Relaxed structures from a DFT study of GaCl3 adsorbed on amorphous HfO2 with 6.7 OH per nm²

They can include metastable forms and reference structures, such as a clean host or a free molecule. Learned potentials proposed many of the starting structures, and made any amorphous part.

A slab (Cl3GaH14Hf28O63), relaxed in r2SCAN+rVV10 with the first 49 atoms held:
109
Lattice="11.0452 0 0 -0.3012 10.8186 0 0 0 34" pbc="T T F"
H 3.936 6.808 5
O 4.146 7.473 5.655
H 0.503 1.544 6.021
H 2.618 3.776 6.006
O 1.034 0.885 6.479
O 1.971 3.436 6.627
H 6.892 8.544 6.691
O 1.544 9.102 6.869
O 9.528 8.735 7.066
Hf 3.057 7.979 7.209
H 4.377 10.627 7.22
O 2.018 6.307 7.3
O 4.565 9.685 7.311
O 6.901 8.257 7.61
Hf -0.088 9.996 7.559
O 10.165 4.413 7.75
Hf 2.333 1.742 7.914
O 4.261 1.958 7.916
Hf 1.026 4.792 7.981
H 6.879 6.044 7.958
O 9.872 0.572 8.287
O 6.962 5.309 8.578
O 7.571 2.533 8.751
Hf 8.725 8.243 8.782
O 1.72 0.124 8.932
Hf 5.617 9.168 9.042
O 1.548 3.061 9.13
Hf 8.717 4.309 9.109
O 3.958 7.954 9.117
Hf 5.618 2.347 9.356
O 9.403 6.454 9.389
O 10.53 9.066 9.431
O 5.564 0.263 9.567
Hf 8.797 1.012 9.78
O 7.66 9.826 9.836
O 0.983 5.385 9.872
O 5.046 4.194 9.951
O 6.887 7.56 9.973
O 9.74 2.813 10.215
Hf 6.206 5.764 10.69
O 1.466 8.172 10.661
Hf 0.733 10.249 10.7
Hf -0.152 6.857 10.828
Hf 0.517 3.438 10.92
O 7.726 4.499 10.956
O 4.279 2.079 11.061
O 6.846 1.814 11.203
Hf 3.387 7.977 11.179
O 5.192 9.052 11.168
O 9.968 0.164 11.245
O 0.981 1.48 11.34
O 4.17 6.117 11.326
O 10.294 5.038 11.589
O 2.795 10.183 11.556
Hf 5.176 0.307 11.652
Hf 4.021 4 11.766
O 9.397 8.098 11.825
Hf 7.381 8.7 11.767
O 2.082 3.883 12.163
O 6.766 6.863 12.451
O 6.704 10.45 12.539
Hf 7.471 3.125 12.591
O 5.775 4.288 12.582
O 0.446 9.896 12.727
O 0.404 6.855 12.912
Hf 10.775 1.057 12.979
O 8.849 1.736 13.237
O -0.076 3.152 13.222
O 3.017 8.108 13.244
O 4.444 0.109 13.545
Hf 10.256 5.139 13.575
O 8.283 4.729 13.778
H 5.739 4.968 13.823
Hf 10.158 8.594 13.771
Hf 2.244 10.086 13.76
O 7.878 8.693 13.929
O 6.491 1.884 13.971
O 3.208 5.215 14.001
O 1.56 1.224 14.059
Hf 7.892 0.203 14.208
Hf 1.862 3.312 14.158
O 3.902 2.882 14.251
Hf 7.481 6.623 14.325
O 9.592 10.495 14.332
Hf 1.932 6.803 14.374
O 9.496 6.815 14.626
O 0.766 5.04 14.819
O 5.835 5.409 14.756
O 0.986 8.614 14.859
Hf 4.919 1.331 15.078
O 3.072 10.731 15.701
O 6.546 0.078 15.825
Hf 4.198 4.682 15.755
O 2.382 3.594 16.235
O 2.997 6.457 16.166
O 6.872 7.138 16.317
H 2.465 10.817 16.442
O 5.066 2.863 16.545
Cl 8.932 1.809 16.578
H 1.694 4.136 16.637
H 6.161 6.574 16.814
H 7.216 7.861 16.875
H 3.17 6.938 16.978
Ga 7.457 0.375 17.397
H 5.426 2.725 17.431
O 5.126 5.604 17.382
H 5.618 5.074 18.015
Cl 8.191 9.38 18.023
Cl 6.231 1.213 18.971

A slab (Cl3GaH14Hf28O63), relaxed in r2SCAN+rVV10 with the first 49 atoms held:
109
Lattice="11.0452 0 0 -0.3012 10.8186 0 0 0 34" pbc="T T F"
H 3.936 6.808 5
O 4.146 7.473 5.655
H 0.503 1.544 6.021
H 2.618 3.776 6.006
O 1.034 0.885 6.479
O 1.971 3.436 6.627
H 6.892 8.544 6.691
O 1.544 9.102 6.869
O 9.528 8.735 7.066
Hf 3.057 7.979 7.209
H 4.377 10.627 7.22
O 2.018 6.307 7.3
O 4.565 9.685 7.311
O 6.901 8.257 7.61
Hf -0.088 9.996 7.559
O 10.165 4.413 7.75
Hf 2.333 1.742 7.914
O 4.261 1.958 7.916
Hf 1.026 4.792 7.981
H 6.879 6.044 7.958
O 9.872 0.572 8.287
O 6.962 5.309 8.578
O 7.571 2.533 8.751
Hf 8.725 8.243 8.782
O 1.72 0.124 8.932
Hf 5.617 9.168 9.042
O 1.548 3.061 9.13
Hf 8.717 4.309 9.109
O 3.958 7.954 9.117
Hf 5.618 2.347 9.356
O 9.403 6.454 9.389
O 10.53 9.066 9.431
O 5.564 0.263 9.567
Hf 8.797 1.012 9.78
O 7.66 9.826 9.836
O 0.983 5.385 9.872
O 5.046 4.194 9.951
O 6.887 7.56 9.973
O 9.74 2.813 10.215
Hf 6.206 5.764 10.69
O 1.466 8.172 10.661
Hf 0.733 10.249 10.7
Hf -0.152 6.857 10.828
Hf 0.517 3.438 10.92
O 7.726 4.499 10.956
O 4.279 2.079 11.061
O 6.846 1.814 11.203
Hf 3.387 7.977 11.179
O 5.192 9.052 11.168
O 9.955 0.173 11.255
O 0.982 1.477 11.332
O 4.171 6.115 11.325
Hf 5.167 0.302 11.645
O 10.292 5.039 11.584
O 2.795 10.182 11.553
Hf 4.019 4.003 11.758
O 9.403 8.1 11.836
Hf 7.392 8.687 11.759
O 2.083 3.876 12.161
O 6.759 6.863 12.452
O 6.707 10.447 12.508
Hf 7.469 3.118 12.6
O 5.771 4.264 12.584
O 0.444 9.899 12.73
O 0.408 6.856 12.914
Hf 10.779 1.065 12.977
O -0.076 3.152 13.212
O 3.023 8.111 13.243
O 8.847 1.737 13.294
O 4.44 0.133 13.539
Hf 10.251 5.142 13.568
O 8.281 4.712 13.791
H 5.723 4.965 13.822
Hf 10.167 8.603 13.815
Hf 2.247 10.088 13.758
O 7.877 8.713 13.921
O 6.506 1.861 14.002
O 3.2 5.213 13.999
O 1.563 1.229 14.062
Hf 7.896 0.141 14.175
Hf 1.859 3.325 14.16
O 3.897 2.887 14.273
Hf 7.479 6.623 14.341
O 9.601 10.524 14.335
Hf 1.935 6.802 14.372
O 9.491 6.805 14.599
O 5.822 5.404 14.748
O 0.758 5.035 14.817
O 1.003 8.627 14.855
Hf 4.909 1.355 15.078
O 3.11 10.712 15.703
O 6.588 0.115 15.803
Hf 4.196 4.695 15.774
O 2.389 3.59 16.238
O 2.981 6.467 16.164
O 6.945 7.137 16.302
H 2.539 10.73 16.477
O 5.098 2.869 16.563
H 6.25 10.324 16.564
H 1.712 4.12 16.674
H 6.192 6.575 16.678
H 3.176 6.95 16.971
Cl 9.463 9.032 17.069
H 5.707 2.899 17.304
O 5.091 5.609 17.373
Ga 7.733 7.949 17.794
H 5.605 5.253 18.102
Cl 6.196 9.338 18.503
Cl 8.111 6.341 19.177

A slab (Cl3GaH14Hf28O63), relaxed in r2SCAN+rVV10 with the first 49 atoms held:
109
Lattice="11.0452 0 0 -0.3012 10.8186 0 0 0 34" pbc="T T F"
H 3.936 6.808 5
O 4.146 7.473 5.655
H 0.503 1.544 6.021
H 2.618 3.776 6.006
O 1.034 0.885 6.479
O 1.971 3.436 6.627
H 6.892 8.544 6.691
O 1.544 9.102 6.869
O 9.528 8.735 7.066
Hf 3.057 7.979 7.209
H 4.377 10.627 7.22
O 2.018 6.307 7.3
O 4.565 9.685 7.311
O 6.901 8.257 7.61
Hf -0.088 9.996 7.559
O 10.165 4.413 7.75
Hf 2.333 1.742 7.914
O 4.261 1.958 7.916
Hf 1.026 4.792 7.981
H 6.879 6.044 7.958
O 9.872 0.572 8.287
O 6.962 5.309 8.578
O 7.571 2.533 8.751
Hf 8.725 8.243 8.782
O 1.72 0.124 8.932
Hf 5.617 9.168 9.042
O 1.548 3.061 9.13
Hf 8.717 4.309 9.109
O 3.958 7.954 9.117
Hf 5.618 2.347 9.356
O 9.403 6.454 9.389
O 10.53 9.066 9.431
O 5.564 0.263 9.567
Hf 8.797 1.012 9.78
O 7.66 9.826 9.836
O 0.983 5.385 9.872
O 5.046 4.194 9.951
O 6.887 7.56 9.973
O 9.74 2.813 10.215
Hf 6.206 5.764 10.69
O 1.466 8.172 10.661
Hf 0.733 10.249 10.7
Hf -0.152 6.857 10.828
Hf 0.517 3.438 10.92
O 7.726 4.499 10.956
O 4.279 2.079 11.061
O 6.846 1.814 11.203
Hf 3.387 7.977 11.179
O 5.192 9.052 11.168
O 9.96 0.179 11.251
O 0.989 1.483 11.336
O 4.174 6.118 11.336
O 2.793 10.184 11.548
Hf 5.171 0.302 11.645
O 10.287 5.043 11.581
Hf 4.027 3.985 11.78
O 9.399 8.108 11.834
Hf 7.383 8.681 11.764
O 2.078 3.926 12.156
O 6.772 6.858 12.455
O 6.71 10.446 12.521
Hf 7.472 3.123 12.596
O 5.787 4.288 12.588
O 0.445 9.905 12.726
O 0.406 6.861 12.906
Hf 10.768 1.069 12.972
O -0.08 3.158 13.193
O 3.009 8.124 13.248
O 8.842 1.74 13.311
O 4.436 0.127 13.53
Hf 10.253 5.146 13.565
O 8.287 4.721 13.799
H 5.72 4.995 13.825
Hf 10.161 8.612 13.793
Hf 2.244 10.097 13.754
O 7.864 8.702 13.939
O 6.502 1.873 13.992
O 3.195 5.261 14.03
O 1.545 1.239 14.065
O 3.883 2.896 14.126
Hf 1.855 3.324 14.136
Hf 7.883 0.142 14.195
O 9.594 10.52 14.315
Hf 7.503 6.619 14.358
Hf 1.909 6.82 14.369
O 9.517 6.819 14.604
O 0.754 5.032 14.814
O 5.811 5.442 14.752
O 0.983 8.641 14.86
Hf 4.88 1.4 15.039
O 3.089 10.755 15.693
O 6.507 0.12 15.772
Hf 4.178 4.77 15.779
O 2.414 3.583 16.206
O 2.918 6.503 16.206
O 7.129 6.935 16.397
O 5.077 2.927 16.485
H 6.09 10.277 16.478
H 2.502 10.813 16.452
H 1.715 4.089 16.637
H 6.389 6.345 16.755
H 3.052 7.103 16.943
Cl 9.017 9.468 17.087
H 5.623 3.043 17.266
O 5.167 5.511 17.397
Ga 7.584 8.031 17.841
H 4.89 6.079 18.119
Cl 5.638 9.007 18.233
Cl 8.236 6.825 19.478

A slab (Cl3GaH14Hf28O63), relaxed in r2SCAN+rVV10 with the first 49 atoms held:
109
Lattice="11.0452 0 0 -0.3012 10.8186 0 0 0 34" pbc="T T F"
H 3.936 6.808 5
O 4.146 7.473 5.655
H 0.503 1.544 6.021
H 2.618 3.776 6.006
O 1.034 0.885 6.479
O 1.971 3.436 6.627
H 6.892 8.544 6.691
O 1.544 9.102 6.869
O 9.528 8.735 7.066
Hf 3.057 7.979 7.209
H 4.377 10.627 7.22
O 2.018 6.307 7.3
O 4.565 9.685 7.311
O 6.901 8.257 7.61
Hf -0.088 9.996 7.559
O 10.165 4.413 7.75
Hf 2.333 1.742 7.914
O 4.261 1.958 7.916
Hf 1.026 4.792 7.981
H 6.879 6.044 7.958
O 9.872 0.572 8.287
O 6.962 5.309 8.578
O 7.571 2.533 8.751
Hf 8.725 8.243 8.782
O 1.72 0.124 8.932
Hf 5.617 9.168 9.042
O 1.548 3.061 9.13
Hf 8.717 4.309 9.109
O 3.958 7.954 9.117
Hf 5.618 2.347 9.356
O 9.403 6.454 9.389
O 10.53 9.066 9.431
O 5.564 0.263 9.567
Hf 8.797 1.012 9.78
O 7.66 9.826 9.836
O 0.983 5.385 9.872
O 5.046 4.194 9.951
O 6.887 7.56 9.973
O 9.74 2.813 10.215
Hf 6.206 5.764 10.69
O 1.466 8.172 10.661
Hf 0.733 10.249 10.7
Hf -0.152 6.857 10.828
Hf 0.517 3.438 10.92
O 7.726 4.499 10.956
O 4.279 2.079 11.061
O 6.846 1.814 11.203
Hf 3.387 7.977 11.179
O 5.192 9.052 11.168
O 9.951 0.167 11.265
O 0.975 1.475 11.334
O 4.177 6.118 11.33
Hf 5.165 0.304 11.639
O 10.296 5.038 11.588
O 2.8 10.178 11.555
Hf 4.015 4.001 11.754
O 9.408 8.113 11.794
Hf 7.383 8.675 11.769
O 2.082 3.853 12.156
O 6.798 6.847 12.491
O 6.684 10.441 12.523
Hf 7.473 3.131 12.606
O 5.763 4.254 12.591
O 0.453 9.917 12.728
O 0.409 6.867 12.894
Hf 10.779 1.064 12.983
O -0.088 3.152 13.216
O 8.845 1.722 13.274
O 3.035 8.124 13.251
O 4.419 0.218 13.524
Hf 10.231 5.152 13.572
Hf 10.161 8.614 13.744
O 8.277 4.713 13.767
H 5.712 4.988 13.802
Hf 2.254 10.109 13.761
O 7.923 8.742 13.885
O 3.17 5.209 13.963
O 1.564 1.234 14.062
O 6.533 1.87 14.053
Hf 7.905 0.144 14.169
Hf 1.833 3.329 14.155
O 3.881 2.906 14.283
Hf 7.479 6.64 14.441
Hf 1.916 6.824 14.364
O 9.614 10.524 14.386
O 9.508 6.85 14.563
O 5.773 5.439 14.731
O 0.751 5.044 14.812
O 0.996 8.634 14.846
Hf 4.913 1.386 15.096
Hf 4.158 4.709 15.702
H 5.686 8.323 15.703
O 3.155 10.706 15.688
O 6.582 0.08 15.813
O 6.436 7.769 15.961
O 3.014 6.485 16.122
O 2.406 3.575 16.235
O 5.24 2.975 16.509
H 6.187 10.226 16.499
H 2.807 10.438 16.544
H 1.74 4.062 16.734
H 6.151 3.164 16.766
Cl 7.95 5.533 16.839
H 3.208 7.078 16.871
O 4.97 5.51 17.556
Ga 6.104 7.04 17.69
Cl 4.397 8.595 17.915
H 5.366 4.817 18.097
Cl 7.129 7.37 19.539
